Relaxed structures from a DFT study of randomly placed Zr vacancies in Al3Zr (I4/mmm); D023 structure, 2.9 per 100 lattice sites, or 12% of the Zr sites

They can include metastable forms, forms that only their symmetry keeps from distorting, and reference structures, such as a clean host or a free molecule. Many lattices were held, and may come from another functional. Learned potentials proposed many of the starting structures, and made any amorphous part.

A periodic cell (156 Al and 46 Zr atoms), relaxed in PBEsol with the lattice free:
202
Lattice="-7.9462 -11.9231 -0.0014 11.9214 -7.9501 0.0038 0.0046 -0.0011 17.0998" pbc="T T T"
Al 3.94 -17.914 0.028
Al 5.926 -15.896 0.026
Al 3.945 -13.855 0.036
Al 7.933 -13.906 0.027
Al -6.015 -11.918 0.037
Al -3.977 -9.964 0.002
Al 3.969 -10.003 0.013
Al 7.945 -9.934 0.027
Al -1.977 -7.974 0.006
Al 9.968 -7.922 0.031
Al 0.009 -5.971 0.004
Al -1.976 -3.959 0.012
Al 1.983 -3.947 0.004
Al -0.005 -1.926 0.034
Al 5.902 -11.923 0.054
Zr 3.96 -15.879 2.028
Zr -3.951 -11.94 2.014
Zr 7.961 -11.916 2.041
Zr -3.992 -7.961 2.031
Zr 0.029 -7.961 2.028
Zr 7.931 -7.959 2.026
Zr 3.981 -7.945 1.995
Zr 0.002 -3.972 2.025
Zr 3.98 -3.958 2.006
Al 2.073 -17.974 2.107
Zr 0.026 -15.91 2.061
Al -1.951 -13.922 2.115
Zr -0.009 -11.912 2.066
Al 2.097 -10.061 2.126
Al -6.065 -10.038 2.14
Al 5.862 -10.044 2.145
Al -1.981 -9.936 2.126
Al 10.028 -9.827 2.138
Al 1.998 -5.958 2.131
Al 5.978 -5.948 2.106
Al 1.896 -1.889 2.124
Al 2.067 -13.803 2.151
Al 5.864 -13.811 2.175
Al -1.984 -5.974 2.163
Al 5.98 -15.927 4.238
Al 3.956 -17.86 4.287
Al 1.977 -15.901 4.27
Al -3.962 -13.925 4.259
Al 0.002 -13.918 4.274
Al 3.968 -13.913 4.274
Al -5.928 -11.928 4.264
Al -1.983 -11.931 4.287
Al 1.968 -11.913 4.3
Al 5.963 -11.925 4.281
Al -3.958 -9.935 4.27
Al 0.007 -9.925 4.268
Al 3.974 -9.92 4.288
Al 7.952 -9.943 4.262
Al -1.976 -7.964 4.28
Al 5.977 -7.957 4.253
Al 1.987 -7.949 4.26
Al 9.92 -7.95 4.267
Al -3.949 -5.979 4.257
Al 0.006 -5.959 4.27
Al 3.975 -5.964 4.267
Al 7.958 -5.951 4.259
Al -2.006 -3.96 4.278
Al 2.003 -3.969 4.256
Al 5.964 -3.977 4.273
Al 0.005 -1.997 4.268
Al 0.006 -15.91 6.43
Al 4.08 -15.792 6.379
Al 4.077 -12.038 6.374
Al 7.853 -12.03 6.395
Al -3.964 -11.922 6.386
Al -0.002 -11.915 6.403
Al 0.012 -7.96 6.409
Al 3.987 -7.942 6.391
Al 7.944 -7.94 6.392
Al -4.084 -7.843 6.403
Al -0.004 -3.973 6.382
Al 3.983 -3.983 6.417
Al -0.002 -0.006 6.351
Zr 2.01 -17.878 6.518
Zr -1.976 -13.914 6.543
Zr 1.973 -13.914 6.546
Zr -5.961 -9.946 6.514
Zr -1.996 -9.92 6.535
Zr 2.016 -9.945 6.53
Zr 5.957 -9.945 6.514
Zr 9.919 -9.937 6.531
Zr -1.977 -5.973 6.526
Zr 1.984 -5.96 6.522
Zr 5.963 -5.957 6.52
Zr 1.998 -1.994 6.53
Al 3.987 -17.869 8.536
Al 5.962 -15.845 8.503
Al 4.024 -13.916 8.519
Al 7.903 -13.916 8.511
Al 5.963 -11.983 8.498
Al -5.955 -11.928 8.548
Al -3.984 -9.92 8.542
Al 4.004 -9.943 8.548
Al 7.924 -9.939 8.544
Al -2.001 -7.937 8.545
Al -2.008 -3.986 8.538
Al -0.004 -1.992 8.547
Al 1.995 -15.899 8.557
Al -3.959 -13.932 8.565
Al -0.006 -13.927 8.576
Al -1.988 -11.918 8.556
Al 2.006 -11.934 8.556
Al 0.009 -9.931 8.552
Al 2.022 -7.943 8.556
Al 5.966 -7.898 8.591
Al 9.916 -7.938 8.552
Al 0.004 -5.967 8.55
Al 4.027 -5.963 8.59
Al 7.905 -5.965 8.591
Al 2.007 -3.991 8.559
Al 5.965 -4.034 8.614
Zr 2.006 -17.879 10.569
Zr -1.977 -13.903 10.591
Zr 1.966 -13.923 10.599
Zr 5.972 -13.908 10.584
Zr -5.964 -9.938 10.566
Zr -1.992 -9.928 10.576
Zr 2.016 -9.933 10.568
Zr 5.965 -9.939 10.572
Zr 9.914 -9.938 10.561
Zr -1.977 -5.964 10.579
Zr 1.988 -5.962 10.574
Zr 1.989 -2.001 10.567
Al 3.981 -15.884 10.704
Al -3.978 -11.93 10.716
Al 3.98 -11.941 10.701
Al 7.944 -11.93 10.688
Al 0.012 -7.954 10.716
Al 11.916 -7.957 10.69
Al -3.979 -7.941 10.686
Al 4.085 -7.844 10.682
Al 7.847 -7.841 10.706
Al 4.083 -4.076 10.718
Al -0.002 -3.972 10.696
Al -0.103 -16.007 10.756
Al 0.009 -11.913 10.759
Al 3.973 -17.892 12.845
Al 2.023 -15.884 12.838
Al 5.955 -15.901 12.837
Al -3.987 -13.914 12.831
Al 0.01 -13.908 12.805
Al -5.956 -11.915 12.818
Al -2.017 -11.931 12.847
Al 2.014 -11.935 12.843
Al 5.972 -11.919 12.831
Al -3.979 -9.923 12.844
Al 0.002 -9.928 12.832
Al 3.968 -9.921 12.822
Al 7.959 -9.93 12.815
Al -1.998 -7.956 12.844
Al 2.008 -7.965 12.825
Al 5.963 -7.974 12.842
Al 9.932 -7.948 12.825
Al -3.965 -5.958 12.835
Al 0.002 -5.971 12.831
Al 3.959 -5.972 12.843
Al 7.954 -5.964 12.838
Al -1.985 -3.981 12.832
Al 1.987 -3.965 12.815
Al -0.008 -1.993 12.821
Al -1.992 -15.877 12.865
Al 3.982 -13.917 12.851
Al 1.995 -5.967 14.939
Al 6.063 -5.859 14.943
Al 1.883 -17.776 14.966
Al -1.78 -13.909 14.968
Al 1.797 -13.915 14.996
Al 5.955 -13.906 14.997
Al -1.884 -10.042 14.974
Al 1.909 -10.048 14.969
Al 5.948 -9.951 14.956
Al -5.972 -9.942 14.984
Al 9.947 -9.923 14.98
Al -1.987 -5.975 14.974
Al 1.981 -1.972 14.971
Zr 3.965 -19.858 15.06
Zr 3.969 -15.88 15.071
Zr -3.958 -11.928 15.067
Zr 3.971 -11.946 15.055
Zr 7.962 -11.919 15.094
Zr -3.984 -7.961 15.103
Zr 0.01 -7.966 15.082
Zr 7.938 -7.962 15.07
Zr 3.981 -7.946 15.054
Zr 0.001 -3.984 15.075
Zr 3.973 -3.952 15.069
Al -1.878 -15.864 17.02
Al 1.916 -15.859 17.04
Al -1.885 -11.957 17.023
Al -3.944 -13.898 17.081
Al 0.021 -13.914 17.075
Al 1.951 -11.961 17.072
Al 0.015 -9.999 17.077
Al 2 -7.988 17.088
Al 5.966 -7.954 17.084
Al 4 -5.946 17.071
Al 7.97 -5.914 17.065

A periodic cell (156 Al and 46 Zr atoms), relaxed in PBEsol with the lattice free:
202
Lattice="9.9466 1.9922 8.5484 1.988 13.9118 -8.5391 -9.9424 9.9427 8.5479" pbc="T T T"
Zr 1.984 13.941 -6.534
Al -0.089 16.012 -6.407
Al 1.981 11.926 -4.258
Al 0.018 13.926 -4.274
Al 3.979 13.915 -4.265
Al -1.986 15.884 -4.258
Al 1.991 15.9 -4.278
Al 2.181 5.969 -2.169
Al -1.981 17.897 -2.169
Al 2.093 9.832 -2.146
Al -1.968 13.898 -2.13
Al 1.978 13.908 -2.115
Al 5.968 13.912 -2.123
Al 1.987 17.901 -2.138
Zr 0.001 7.929 -2.041
Zr 0.022 11.907 -2.04
Zr 3.973 11.94 -2.023
Zr 0.002 15.908 -2.038
Zr 3.972 15.911 -1.979
Zr 7.955 15.91 -2.019
Zr -3.986 19.868 -2.002
Al 2.091 4.009 -0.096
Al 3.979 5.976 -0.052
Al 2.07 7.938 -0.077
Al 0.021 2.024 -0.014
Al 0.032 5.956 -0.033
Al -1.972 7.945 0.012
Al 3.949 9.903 -0.031
Al 0.034 9.964 0.023
Al 1.941 11.911 0.04
Al 5.946 11.909 -0.004
Al -3.964 13.912 0.039
Al 0.007 13.858 0.039
Al 3.956 13.909 0.033
Al 7.959 13.917 0.001
Al -1.958 15.897 0.024
Al 1.967 15.913 0.03
Al 5.972 15.927 0.031
Al 9.938 15.933 0.009
Al -3.968 17.883 0.038
Al 0.003 17.941 0.038
Al 3.973 17.919 0.034
Al -5.98 19.854 0.019
Al -1.939 19.872 0.049
Al 1.936 19.879 0.037
Al -3.962 21.849 0.029
Al -1.924 11.924 0.05
Zr 0.022 3.993 2.005
Zr 0.007 7.923 2.013
Zr 7.931 7.939 2.007
Zr -3.958 7.951 2.03
Zr -3.989 11.93 2.047
Zr 3.972 11.927 2.044
Zr 7.95 11.915 2.012
Zr -3.946 15.899 2.043
Zr 0.009 15.904 2.03
Zr 3.965 15.923 2.044
Zr 7.964 15.911 2.042
Zr -7.952 19.874 2.036
Zr -3.995 19.866 2.047
Zr 3.976 19.882 2.045
Al 2.004 1.995 2.137
Zr 3.972 3.97 2.051
Al -2.071 5.871 2.128
Al 2.016 5.973 2.115
Al 5.934 5.968 2.116
Zr 3.967 7.98 2.056
Al 5.954 9.937 2.134
Al -1.875 10.034 2.134
Al 1.889 10.029 2.125
Al 1.895 13.825 2.145
Al 9.947 13.915 2.147
Al 1.89 17.993 2.146
Al -1.893 21.758 2.142
Al -1.883 13.814 2.164
Al 5.958 13.925 2.158
Al -6.055 14.024 2.199
Al -6.059 17.773 2.201
Al -1.889 17.985 2.161
Al 6.057 17.987 2.16
Al -5.968 21.876 2.171
Al 7.957 5.955 4.247
Al -1.976 7.949 4.246
Al 3.978 1.994 4.279
Al -1.959 3.975 4.27
Al 1.988 3.982 4.283
Al 5.963 3.975 4.272
Al -3.979 5.976 4.27
Al 0.015 5.977 4.266
Al 3.971 5.968 4.286
Al 2.006 7.952 4.273
Al 5.976 7.961 4.278
Al 9.888 7.951 4.292
Al -3.963 9.917 4.279
Al 0.004 9.923 4.275
Al 3.983 9.933 4.276
Al 7.948 9.953 4.263
Al -5.953 11.893 4.261
Al -2.01 11.915 4.296
Al 2.011 11.923 4.281
Al 5.959 11.93 4.293
Al 9.942 11.927 4.275
Al -7.964 13.918 4.293
Al -3.936 13.936 4.267
Al 0.004 13.939 4.28
Al 3.973 13.922 4.283
Al 7.952 13.922 4.289
Al -5.968 15.899 4.273
Al -2 15.907 4.273
Al 2.011 15.902 4.263
Al 5.967 15.908 4.285
Al -7.967 17.886 4.297
Al -3.941 17.867 4.27
Al 0.001 17.874 4.275
Al 3.986 17.875 4.27
Al -5.961 19.911 4.268
Al -2.019 19.893 4.295
Al 2.012 19.883 4.286
Al 5.948 19.882 4.295
Al -3.968 21.889 4.286
Al -0.004 21.889 4.28
Al 3.973 21.89 4.273
Al -2.001 23.866 4.279
Al 3.986 3.988 6.425
Al 7.961 4.001 6.409
Al -3.964 7.949 6.399
Al -0.019 7.944 6.402
Al 7.955 7.945 6.389
Al 3.996 7.95 6.431
Al -0.002 11.931 6.356
Al 3.98 11.928 6.401
Al 7.978 11.936 6.428
Al -7.836 12.035 6.384
Al -4.087 12.04 6.394
Al -4.176 15.908 6.396
Al 0.002 15.915 6.376
Al 3.97 15.92 6.449
Al -4.099 19.775 6.398
Al 0 19.868 6.373
Al 3.977 19.868 6.396
Al -0.002 23.864 6.398
Zr -1.994 5.958 6.492
Zr 1.997 5.968 6.518
Zr 5.97 5.966 6.511
Zr 9.97 5.979 6.493
Zr -5.961 9.921 6.539
Zr 1.988 9.921 6.546
Zr -2 9.967 6.508
Zr 5.984 9.96 6.542
Zr -1.984 13.93 6.522
Zr 1.989 13.911 6.527
Zr 5.96 13.927 6.548
Zr -2.001 17.894 6.508
Zr 1.986 17.901 6.518
Zr -1.991 21.843 6.529
Zr 1.983 21.866 6.524
Zr 5.999 17.893 6.554
Al -3.977 9.942 8.546
Al -7.939 9.956 8.545
Al -5.953 11.975 8.515
Al -2.01 11.951 8.531
Al -4.066 13.956 8.468
Al -2.016 15.919 8.521
Al -4.077 17.869 8.463
Al -2.003 19.854 8.54
Al 5.972 4.039 8.59
Al 4.027 5.969 8.588
Al 7.925 5.976 8.571
Al -1.993 7.904 8.57
Al 1.982 7.927 8.568
Al 5.978 7.906 8.588
Al -0.02 9.92 8.552
Al 3.996 9.92 8.568
Al 1.992 11.925 8.555
Al 5.988 11.941 8.57
Al 0.006 13.948 8.555
Al 3.973 13.934 8.57
Al 1.991 15.965 8.602
Al 0.035 17.89 8.586
Al 3.941 17.893 8.608
Al 1.985 19.819 8.604
Al 0.008 21.847 8.558
Al 1.983 23.865 8.552
Zr -5.946 9.933 10.581
Zr 1.98 9.918 10.573
Zr -2.001 9.955 10.563
Zr -1.991 13.943 10.554
Zr 1.996 13.919 10.582
Al -0.105 7.857 10.681
Al 4.076 7.862 10.695
Al -3.983 11.946 10.676
Al 0 11.934 10.688
Al 3.979 11.913 10.72
Al 0.1 16.012 10.698
Al 0.099 19.767 10.706
Al 0.004 9.942 12.817
Al 3.968 9.939 12.817
Al -1.989 11.943 12.822
Al 1.976 11.939 12.843
Al -0.002 13.921 12.812
Al 1.986 9.943 14.966
Zr 0.009 11.96 15.079

A periodic cell (156 Al and 46 Zr atoms), relaxed in PBEsol with the lattice free:
202
Lattice="-11.9257 3.973 0.005 -3.9802 -15.9068 0.0063 -0.0086 -0.0046 17.084" pbc="T T T"
Al -1.98 -7.9 0.011
Al -4.012 -5.906 0.008
Al -1.957 -3.942 0.021
Al -7.947 -1.971 0.004
Al -11.911 1.926 0.023
Al -11.892 -1.916 0.05
Zr -7.967 -11.953 2.013
Zr -3.975 -11.963 2.004
Zr -7.968 -7.98 2.033
Zr -11.905 -7.914 2.026
Zr -4.001 -7.913 2.014
Zr -11.926 -3.957 2.025
Zr -4 -3.952 2.015
Zr -4.02 -0.042 2.014
Zr -11.9 3.955 2.02
Al -5.986 -13.966 2.088
Zr -11.928 -11.966 2.051
Al -13.885 -9.961 2.107
Al -9.962 -9.96 2.117
Al -5.964 -9.95 2.123
Al -13.923 -5.949 2.125
Al -9.799 -5.816 2.091
Al -6.109 -5.829 2.084
Al -1.904 -5.842 2.113
Al -6.122 -2.109 2.081
Al -1.912 -2.073 2.088
Al -9.897 -1.991 2.117
Zr -7.947 0.013 2.122
Al -10.028 1.858 2.115
Al -5.974 1.962 2.097
Al -2.001 -7.941 4.249
Al -3.992 -5.972 4.238
Al -11.939 -1.984 4.247
Al -3.991 -1.972 4.245
Al -2.002 -0.013 4.244
Al -7.958 -13.922 4.267
Al -3.979 -13.94 4.258
Al -13.91 -11.945 4.263
Al -9.94 -11.942 4.273
Al -5.976 -11.948 4.253
Al -7.96 -9.954 4.262
Al -3.983 -9.955 4.261
Al -11.925 -9.949 4.272
Al -13.915 -7.96 4.262
Al -9.953 -7.954 4.259
Al -5.968 -7.953 4.252
Al -11.927 -5.967 4.255
Al -7.958 -5.995 4.266
Al -9.945 -3.977 4.25
Al -5.948 -3.979 4.264
Al -2.028 -3.966 4.26
Al -7.952 -1.977 4.264
Al -9.938 -0.002 4.262
Al -5.969 -0.008 4.277
Al -11.94 2.003 4.262
Al -7.949 1.986 4.281
Al -7.962 -3.974 6.336
Al -11.928 -0.005 6.335
Al -11.933 -11.94 6.41
Al -7.958 -11.936 6.398
Al -3.984 -11.941 6.383
Al -11.929 -7.957 6.395
Al -7.959 -7.966 6.374
Al -3.985 -7.952 6.385
Al -11.933 -3.982 6.352
Al -3.985 -3.977 6.365
Al -7.952 0.001 6.384
Al -3.982 -0.007 6.405
Al -0.006 0 6.372
Zr -5.975 -13.924 6.528
Zr -9.947 -9.953 6.533
Zr -5.969 -9.954 6.519
Zr -13.915 -9.949 6.534
Zr -13.925 -5.975 6.526
Zr -9.939 -5.968 6.518
Zr -5.982 -5.965 6.518
Zr -1.993 -5.961 6.515
Zr -9.943 -1.99 6.513
Zr -5.973 -1.995 6.541
Zr -1.989 -1.991 6.521
Zr -9.946 1.984 6.537
Zr -9.94 -13.918 6.559
Al -3.982 -9.944 8.544
Al -5.973 -7.957 8.544
Al -11.931 -5.963 8.549
Al -7.959 -5.963 8.547
Al -3.983 -5.959 8.541
Al -13.918 -3.983 8.544
Al -9.942 -3.978 8.55
Al -1.992 -3.979 8.543
Al -11.929 -1.995 8.546
Al -7.956 -13.925 8.572
Al -3.982 -13.925 8.556
Al -13.922 -11.935 8.567
Al -9.944 -11.932 8.57
Al -5.97 -11.933 8.551
Al -11.932 -9.944 8.559
Al -7.955 -9.948 8.552
Al -13.917 -7.959 8.553
Al -9.942 -7.955 8.551
Al -5.969 -3.981 8.556
Al -7.956 -1.991 8.562
Al -3.98 -1.994 8.558
Al -9.939 -0.008 8.56
Al -5.967 -0.004 8.572
Al -1.991 -0.002 8.55
Al -11.93 1.982 8.558
Al -7.952 1.98 8.569
Zr -5.967 -13.921 10.575
Zr -13.912 -9.943 10.586
Zr -9.948 -9.942 10.578
Zr -5.962 -9.94 10.565
Zr -13.923 -5.966 10.569
Zr -9.937 -5.959 10.579
Zr -5.976 -5.971 10.569
Zr -1.994 -5.972 10.552
Zr -9.936 -1.998 10.592
Zr -5.971 -1.992 10.609
Zr -1.994 -1.991 10.563
Zr -9.93 1.984 10.591
Zr -5.97 1.984 10.61
Al -3.978 -11.934 10.7
Al -7.959 -7.96 10.713
Al -3.983 -7.95 10.7
Al -11.929 -7.946 10.723
Al -11.931 -3.978 10.713
Al -3.984 -3.981 10.734
Al -11.927 -0.007 10.717
Al -11.921 3.968 10.737
Al -11.928 -11.933 10.777
Al -7.957 -11.932 10.751
Al -7.95 -3.979 10.781
Al -7.952 -0.007 10.799
Al -3.982 -0.003 10.771
Al -3.98 -13.903 12.849
Al -5.958 -11.938 12.83
Al -11.935 -9.917 12.83
Al -7.962 -9.93 12.828
Al -3.981 -9.933 12.823
Al -13.927 -7.953 12.843
Al -9.943 -7.951 12.843
Al -5.961 -7.95 12.837
Al -11.929 -5.976 12.841
Al -7.959 -5.997 12.831
Al -3.988 -5.972 12.835
Al -13.916 -3.973 12.831
Al -1.992 -3.98 12.825
Al -11.941 -2.006 12.842
Al -1.96 -0.012 12.82
Al -7.954 -13.907 12.861
Al -13.945 -11.945 12.858
Al -9.934 -11.935 12.857
Al -9.972 -3.974 12.854
Al -5.954 -3.985 12.861
Al -7.95 -2.007 12.863
Al -3.975 -2.012 12.86
Al -9.964 -0.009 12.872
Al -5.936 -0.01 12.881
Al -11.933 1.972 12.852
Al -7.948 1.991 12.851
Al -6.066 1.889 14.947
Al -6.068 -14.044 14.966
Al -10.059 -10.054 14.961
Al -13.811 -10.048 14.971
Al -5.969 -9.954 14.953
Al -13.926 -5.961 14.971
Al -1.987 -5.941 14.983
Al -9.809 -5.842 14.994
Al -6.122 -5.84 14.994
Zr -3.992 -3.976 15.044
Al -9.759 -2.01 15.015
Al -6.092 -1.946 14.988
Al -2.08 -1.902 14.976
Al -9.766 1.955 14.986
Zr -3.983 -11.958 15.065
Zr -7.966 -11.946 15.058
Zr -7.975 -8 15.051
Zr -11.907 -7.927 15.074
Zr -4.005 -7.914 15.086
Zr -11.931 -3.967 15.059
Zr -11.917 -0.009 15.056
Zr -11.909 3.953 15.056
Al -8.006 -14.028 17.003
Al -13.83 -12.005 17.021
Al -10.031 -11.989 17.012
Al -6.108 -3.944 17.041
Al -4.036 -1.927 16.988
Al -6.068 -0.028 16.998
Al -7.956 1.923 17.048
Al -3.969 -13.972 17.061
Al -5.989 -11.985 17.071
Al -11.933 -9.995 17.067
Al -7.986 -9.974 17.079
Al -3.991 -9.939 17.085
Al -13.901 -7.97 17.08
Al -9.934 -7.942 17.082
Al -6.01 -7.928 17.087
Al -11.898 -5.926 17.087
Al -7.968 -5.893 17.08
Al -9.827 -3.935 17.056
Al -9.872 -0.008 17.064
Al -2.03 -0.05 17.057
